Relaxed structures from a DFT study of cyclo[CH2CH2CHCHCH] adsorbed on Si-terminated TaSi2(10-12)

They can include metastable forms and reference structures, such as a clean host or a free molecule. Learned potentials proposed many of the starting structures, and made any amorphous part.

A slab (C5H7Si60Ta27), relaxed in rev-vdW-DF2 with the first 45 atoms held:
99
Lattice="14.3049 0 0 -4.6427 10.6756 0 0 0 25" pbc="T T F"
Si 10.787 1.638 6
Si 6.519 2.264 6.038
Si -0.298 5.197 6
Si 9.74 5.822 6.038
Si 2.923 8.755 6
Si -1.344 9.381 6.038
Si 13.721 0.529 6.488
Si 2.636 4.087 6.488
Si 5.857 7.646 6.488
Ta 8.317 0.564 6.88
Si 4.068 1.101 6.86
Ta 11.538 4.123 6.88
Si 7.289 4.66 6.86
Ta 0.454 7.681 6.88
Si 10.509 8.218 6.86
Ta 0.257 3.004 7.31
Ta 3.478 6.563 7.31
Ta 6.698 10.121 7.31
Ta 1.67 0.107 7.74
Ta 4.891 3.665 7.74
Ta 8.112 7.224 7.74
Si 9.069 3.049 7.759
Si -2.015 6.607 7.759
Si 1.205 10.166 7.759
Si 12.182 1.921 8.132
Si 1.098 5.48 8.132
Si 4.319 9.038 8.132
Si 6.761 2.045 8.581
Si 2.493 2.671 8.62
Si 9.981 5.604 8.581
Si 5.714 6.229 8.62
Si -1.103 9.162 8.581
Si 8.935 9.788 8.62
Si 9.695 0.936 9.069
Si -1.389 4.494 9.069
Si 1.831 8.053 9.069
Si 0.042 1.508 9.442
Si 3.263 5.067 9.442
Si 6.483 8.625 9.442
Ta 4.291 0.971 9.461
Ta 7.512 4.53 9.461
Ta 10.733 8.088 9.461
Ta 10.536 3.411 9.891
Ta -0.548 6.97 9.891
Ta 2.672 10.528 9.891
Ta 11.95 0.524 10.315
Si 5.041 3.437 10.317
Ta 0.858 4.07 10.306
Si 8.256 7.007 10.307
Ta 4.082 7.627 10.3
Si -2.822 10.566 10.31
Si 8.178 2.323 10.697
Si 11.391 5.903 10.687
Si 0.313 9.444 10.697
Si 12.783 3.127 11.216
Si 5.925 6.011 11.247
Si 1.69 6.634 11.169
Si 9.156 9.571 11.229
Si 4.917 10.195 11.18
Si 2.701 2.459 11.259
Si 5.647 1.362 11.718
Si 8.855 4.937 11.725
Si -2.208 8.493 11.681
Ta 0.285 1.402 12.018
Ta 3.503 4.96 12.024
Ta 6.721 8.504 12.022
Si 10.419 1.906 12.195
Si -0.707 5.488 12.193
Si 2.534 9.031 12.199
Ta 3.319 0.233 12.384
Ta 6.531 3.799 12.408
Ta 9.755 7.358 12.375
Ta 7.914 0.889 12.824
Ta 0.041 8.022 12.841
Si 12.25 0.136 12.935
Si 1.114 3.816 12.945
Ta 11.121 4.491 12.88
Si 4.346 7.342 12.944
Si 4.146 2.662 13.245
Si -3.714 9.781 13.231
Si 7.342 6.232 13.253
Si 12.667 2.368 13.615
Si 8.828 3.253 13.555
Si 1.676 6.195 13.57
Si -2.252 6.946 13.585
Si 4.824 9.677 13.57
Si 0.995 10.418 13.61
C 11.595 4.205 15.047
C 10.133 3.764 15.132
H 9.897 1.543 15.165
C 12.458 2.983 15.408
H 9.522 4.521 15.641
H 11.806 5.101 15.645
C 10.156 2.369 15.849
H -0.866 3.266 15.82
H 11.864 1.102 16.424
C 11.591 2.168 16.37
H 9.397 2.354 16.646
H 11.693 2.592 17.385

A slab (C5H7Si60Ta27), relaxed in rev-vdW-DF2 with the first 45 atoms held:
99
Lattice="14.3049 0 0 -4.6427 10.6756 0 0 0 25" pbc="T T F"
Si 10.787 1.638 6
Si 6.519 2.264 6.038
Si -0.298 5.197 6
Si 9.74 5.822 6.038
Si 2.923 8.755 6
Si -1.344 9.381 6.038
Si 13.721 0.529 6.488
Si 2.636 4.087 6.488
Si 5.857 7.646 6.488
Ta 8.317 0.564 6.88
Si 4.068 1.101 6.86
Ta 11.538 4.123 6.88
Si 7.289 4.66 6.86
Ta 0.454 7.681 6.88
Si 10.509 8.218 6.86
Ta 0.257 3.004 7.31
Ta 3.478 6.563 7.31
Ta 6.698 10.121 7.31
Ta 1.67 0.107 7.74
Ta 4.891 3.665 7.74
Ta 8.112 7.224 7.74
Si 9.069 3.049 7.759
Si -2.015 6.607 7.759
Si 1.205 10.166 7.759
Si 12.182 1.921 8.132
Si 1.098 5.48 8.132
Si 4.319 9.038 8.132
Si 6.761 2.045 8.581
Si 2.493 2.671 8.62
Si 9.981 5.604 8.581
Si 5.714 6.229 8.62
Si -1.103 9.162 8.581
Si 8.935 9.788 8.62
Si 9.695 0.936 9.069
Si -1.389 4.494 9.069
Si 1.831 8.053 9.069
Si 0.042 1.508 9.442
Si 3.263 5.067 9.442
Si 6.483 8.625 9.442
Ta 4.291 0.971 9.461
Ta 7.512 4.53 9.461
Ta 10.733 8.088 9.461
Ta 10.536 3.411 9.891
Ta -0.548 6.97 9.891
Ta 2.672 10.528 9.891
Ta 11.95 0.524 10.316
Si 5.041 3.437 10.317
Ta 0.858 4.07 10.306
Si 8.256 7.007 10.307
Ta 4.082 7.627 10.3
Si -2.822 10.566 10.31
Si 8.178 2.323 10.697
Si 11.391 5.903 10.687
Si 0.313 9.444 10.698
Si 12.783 3.126 11.215
Si 5.925 6.011 11.247
Si 1.69 6.634 11.169
Si 9.156 9.571 11.23
Si 4.917 10.195 11.179
Si 2.702 2.459 11.259
Si 5.646 1.362 11.718
Si 8.855 4.936 11.725
Si -2.209 8.493 11.681
Ta 0.285 1.402 12.018
Ta 3.503 4.96 12.024
Ta 6.721 8.505 12.022
Si 10.419 1.905 12.196
Si -0.707 5.487 12.193
Si 2.534 9.031 12.199
Ta 3.319 0.233 12.385
Ta 6.531 3.799 12.408
Ta 9.755 7.358 12.375
Ta 7.914 0.888 12.823
Ta 0.041 8.022 12.841
Si 12.25 0.136 12.935
Si 1.115 3.816 12.945
Ta 11.12 4.49 12.879
Si 4.345 7.343 12.944
Si 4.146 2.663 13.245
Si -3.714 9.782 13.231
Si 7.342 6.232 13.252
Si 12.667 2.368 13.614
Si 8.828 3.253 13.555
Si 1.676 6.195 13.57
Si -2.253 6.946 13.585
Si 4.825 9.679 13.569
Si 0.994 10.418 13.61
C 11.596 4.203 15.046
C 10.134 3.764 15.131
H 9.894 1.544 15.167
C 12.458 2.98 15.408
H 9.524 4.523 15.639
H 11.809 5.099 15.642
C 10.155 2.371 15.849
H -0.867 3.263 15.822
H 11.861 1.102 16.426
C 11.59 2.168 16.37
H 9.397 2.358 16.646
H 11.691 2.595 17.384

A slab (C5H7Si60Ta27), relaxed in rev-vdW-DF2 with the first 45 atoms held:
99
Lattice="14.3049 0 0 -4.6427 10.6756 0 0 0 25" pbc="T T F"
Si 10.787 1.638 6
Si 6.519 2.264 6.038
Si -0.298 5.197 6
Si 9.74 5.822 6.038
Si 2.923 8.755 6
Si -1.344 9.381 6.038
Si 13.721 0.529 6.488
Si 2.636 4.087 6.488
Si 5.857 7.646 6.488
Ta 8.317 0.564 6.88
Si 4.068 1.101 6.86
Ta 11.538 4.123 6.88
Si 7.289 4.66 6.86
Ta 0.454 7.681 6.88
Si 10.509 8.218 6.86
Ta 0.257 3.004 7.31
Ta 3.478 6.563 7.31
Ta 6.698 10.121 7.31
Ta 1.67 0.107 7.74
Ta 4.891 3.665 7.74
Ta 8.112 7.224 7.74
Si 9.069 3.049 7.759
Si -2.015 6.607 7.759
Si 1.205 10.166 7.759
Si 12.182 1.921 8.132
Si 1.098 5.48 8.132
Si 4.319 9.038 8.132
Si 6.761 2.045 8.581
Si 2.493 2.671 8.62
Si 9.981 5.604 8.581
Si 5.714 6.229 8.62
Si -1.103 9.162 8.581
Si 8.935 9.788 8.62
Si 9.695 0.936 9.069
Si -1.389 4.494 9.069
Si 1.831 8.053 9.069
Si 0.042 1.508 9.442
Si 3.263 5.067 9.442
Si 6.483 8.625 9.442
Ta 4.291 0.971 9.461
Ta 7.512 4.53 9.461
Ta 10.733 8.088 9.461
Ta 10.536 3.411 9.891
Ta -0.548 6.97 9.891
Ta 2.672 10.528 9.891
Ta 11.947 0.511 10.29
Si 5.043 3.44 10.31
Ta 0.863 4.07 10.297
Si 8.275 7.011 10.311
Ta 4.097 7.623 10.3
Si -2.815 10.56 10.306
Si 8.175 2.326 10.693
Si 11.405 5.881 10.686
Si 0.314 9.441 10.692
Si 2.696 2.452 11.235
Si 12.783 3.078 11.167
Si 1.696 6.633 11.167
Si 9.154 9.586 11.245
Si 4.906 10.187 11.157
Si 5.927 5.998 11.336
Si 5.638 1.36 11.708
Si -2.205 8.487 11.709
Si 8.824 4.918 11.812
Ta 0.292 1.409 12.029
Ta 3.51 4.959 12.026
Ta 6.734 8.564 11.993
Si 10.425 1.909 12.187
Si -0.683 5.474 12.195
Si 2.515 9.021 12.201
Ta 3.326 0.225 12.376
Ta 9.791 7.357 12.366
Ta 6.535 3.73 12.468
Ta 7.909 0.88 12.79
Ta 11.153 4.488 12.803
Ta 0.051 8.028 12.833
Si 12.217 0.278 12.931
Si 1.133 3.825 12.94
Si 4.322 7.402 12.929
Si 4.074 2.656 13.239
Si -3.72 9.782 13.242
Si 7.437 6.436 13.27
Si 12.787 2.668 13.576
Si 1.663 6.186 13.577
Si -2.201 6.875 13.606
Si 4.926 9.77 13.571
Si 1.012 10.433 13.619
Si 8.846 3.169 13.678
C 7.115 4.165 14.776
C 6.949 5.67 14.965
H 6.282 3.527 15.119
H 5.888 5.935 15.116
C 8.45 3.796 15.438
H 9.821 5.52 15.425
H 8.374 2.946 16.13
C 9.038 5.077 16.061
C 7.846 6.048 16.159
H 8.162 7.104 16.154
H 9.5 4.876 17.038
H 7.285 5.873 17.094

A slab (C5H7Si60Ta27), relaxed in rev-vdW-DF2 with the first 45 atoms held:
99
Lattice="14.3049 0 0 -4.6427 10.6756 0 0 0 25" pbc="T T F"
Si 10.787 1.638 6
Si 6.519 2.264 6.038
Si -0.298 5.197 6
Si 9.74 5.822 6.038
Si 2.923 8.755 6
Si -1.344 9.381 6.038
Si 13.721 0.529 6.488
Si 2.636 4.087 6.488
Si 5.857 7.646 6.488
Ta 8.317 0.564 6.88
Si 4.068 1.101 6.86
Ta 11.538 4.123 6.88
Si 7.289 4.66 6.86
Ta 0.454 7.681 6.88
Si 10.509 8.218 6.86
Ta 0.257 3.004 7.31
Ta 3.478 6.563 7.31
Ta 6.698 10.121 7.31
Ta 1.67 0.107 7.74
Ta 4.891 3.665 7.74
Ta 8.112 7.224 7.74
Si 9.069 3.049 7.759
Si -2.015 6.607 7.759
Si 1.205 10.166 7.759
Si 12.182 1.921 8.132
Si 1.098 5.48 8.132
Si 4.319 9.038 8.132
Si 6.761 2.045 8.581
Si 2.493 2.671 8.62
Si 9.981 5.604 8.581
Si 5.714 6.229 8.62
Si -1.103 9.162 8.581
Si 8.935 9.788 8.62
Si 9.695 0.936 9.069
Si -1.389 4.494 9.069
Si 1.831 8.053 9.069
Si 0.042 1.508 9.442
Si 3.263 5.067 9.442
Si 6.483 8.625 9.442
Ta 4.291 0.971 9.461
Ta 7.512 4.53 9.461
Ta 10.733 8.088 9.461
Ta 10.536 3.411 9.891
Ta -0.548 6.97 9.891
Ta 2.672 10.528 9.891
Ta 11.946 0.51 10.301
Si 5.042 3.45 10.31
Ta 0.866 4.08 10.304
Si 8.262 6.995 10.318
Ta 4.078 7.628 10.308
Si -2.828 10.562 10.306
Si 8.178 2.328 10.697
Si 11.398 5.878 10.696
Si 0.306 9.465 10.686
Si 2.716 2.453 11.226
Si 12.781 3.08 11.18
Si 1.698 6.68 11.205
Si 9.143 9.567 11.246
Si 4.911 10.192 11.169
Si 5.92 6.018 11.263
Si 5.654 1.376 11.682
Si 8.867 4.921 11.718
Si -2.227 8.491 11.725
Ta 0.277 1.388 12.019
Ta 3.502 4.96 12.02
Ta 6.723 8.518 12.026
Si 10.399 1.915 12.202
Si -0.661 5.466 12.213
Si 2.509 9.046 12.192
Ta 3.314 0.24 12.372
Ta 6.539 3.791 12.386
Ta 9.754 7.356 12.406
Ta 7.903 0.906 12.839
Ta 11.134 4.45 12.828
Si 12.21 0.231 12.945
Si 1.173 3.691 12.911
Ta 0.04 8.047 12.866
Si 4.324 7.383 12.95
Si 4.15 2.661 13.232
Si 7.369 6.222 13.245
Si -3.749 9.794 13.249
Si 12.694 2.572 13.573
Si 8.858 3.303 13.611
Si 1.572 5.933 13.614
Si -2.263 6.807 13.574
Si 4.902 9.762 13.571
Si 0.968 10.507 13.587
C 0.452 7.68 15.039
C -1.063 7.497 15.12
H -0.228 4.586 15.357
C 1.121 6.335 15.412
H -1.575 8.417 15.434
H 0.815 8.54 15.615
C 0.012 5.438 16.016
H -2.165 5.778 16.079
H 1.988 6.468 16.076
C -1.223 6.343 16.163
H 0.315 5.011 16.983
H -1.221 6.837 17.149
